Relaxed surfaces of GaTeCl (Pbca)

Miller indices refer to the conventional cell with roughly a = 6.9 Å, b = 6.7 Å, c = 15.2 Å. A slab's termination, or an adsorbate's site, needn't be the most stable one. Unless it was free, the lattice is the bulk crystal's, which may come from another functional.

A (001) slab (8 Cl, 8 Ga and 8 Te atoms), relaxed in r2SCAN+rVV10:
24
Lattice="6.7353 0 0 0 7.022 0 0 0 26.7899" pbc="T T F"
Cl 4.627 0.507 7.054
Cl 1.259 3.004 7.054
Te 4.523 3.924 8.253
Te 1.156 6.609 8.253
Ga 0.388 4.129 8.715
Ga 3.755 6.404 8.715
Ga 0.382 0.619 10.546
Ga 3.75 2.892 10.546
Te 4.52 0.417 11.014
Te 1.152 3.094 11.014
Cl 4.649 4.064 12.172
Cl 1.281 6.47 12.172
Cl 5.454 0.553 14.618
Cl 2.087 2.959 14.618
Te 5.583 3.928 15.776
Te 2.215 6.605 15.776
Ga 2.985 4.13 16.244
Ga 6.353 6.403 16.244
Ga 2.98 0.618 18.075
Ga 6.348 2.893 18.075
Te 5.58 0.413 18.537
Te 2.212 3.098 18.537
Cl 5.476 4.018 19.736
Cl 2.108 6.515 19.736
